Relaxed point defects in Sc17Co15 (Fm-3m)

Each is one defect in a periodic cell, named by the atoms that it adds and removes. Nearby atoms may have rearranged, and its site needn't be the most stable one. Unless it was free, the lattice is the bulk crystal's, which may come from another functional.

One Sc vacancy (Co30Sc33, net moment 9.6 μB), relaxed in r2SCAN:
63
Lattice="-6.3412 -6.3412 0 6.3412 -6.3412 0 0 0 12.6823" pbc="T T T"
Co 0 -9.461 0
Co -3.119 -6.341 0
Co 0 -6.341 0
Co 3.119 -6.341 0
Co -3.171 -3.171 0
Co 0 -3.222 0
Co 3.171 -3.171 0
Sc -1.57 -7.912 1.564
Sc 1.57 -7.912 1.564
Sc -1.57 -4.771 1.564
Sc 1.57 -4.771 1.564
Sc -4.712 -4.712 1.623
Sc 4.712 -4.712 1.623
Sc -1.629 -1.629 1.623
Sc 1.629 -1.629 1.623
Co 0 -9.544 3.131
Co -3.203 -6.341 3.131
Co 3.203 -6.341 3.131
Co -3.171 -3.171 3.113
Co 3.171 -3.171 3.113
Co 0 -3.138 3.131
Co 0 -6.341 3.234
Co 0 0 3.222
Sc -1.671 -8.012 4.662
Sc 1.671 -8.012 4.662
Sc -1.671 -4.67 4.662
Sc 1.671 -4.67 4.662
Sc -4.773 -4.773 4.768
Sc 4.773 -4.773 4.768
Sc -1.569 -1.569 4.768
Sc 1.569 -1.569 4.768
Co 0 -9.44 6.341
Co -3.099 -6.341 6.341
Sc 0 -6.341 6.341
Co 3.099 -6.341 6.341
Co -3.171 -3.171 6.341
Co 0 -3.243 6.341
Co 3.171 -3.171 6.341
Co 0 0 6.341
Sc -4.773 -4.773 7.914
Sc 4.773 -4.773 7.914
Sc -1.569 -1.569 7.914
Sc 1.569 -1.569 7.914
Sc -1.671 -8.012 8.02
Sc 1.671 -8.012 8.02
Sc -1.671 -4.67 8.02
Sc 1.671 -4.67 8.02
Co 0 -6.341 9.449
Co 0 0 9.46
Co 0 -9.544 9.551
Co -3.203 -6.341 9.551
Co 3.203 -6.341 9.551
Co -3.171 -3.171 9.569
Co 3.171 -3.171 9.569
Co 0 -3.138 9.551
Sc -1.57 -7.912 11.118
Sc 1.57 -7.912 11.118
Sc -1.57 -4.771 11.118
Sc 1.57 -4.771 11.118
Sc -4.712 -4.712 11.06
Sc 4.712 -4.712 11.06
Sc -1.629 -1.629 11.06
Sc 1.629 -1.629 11.06
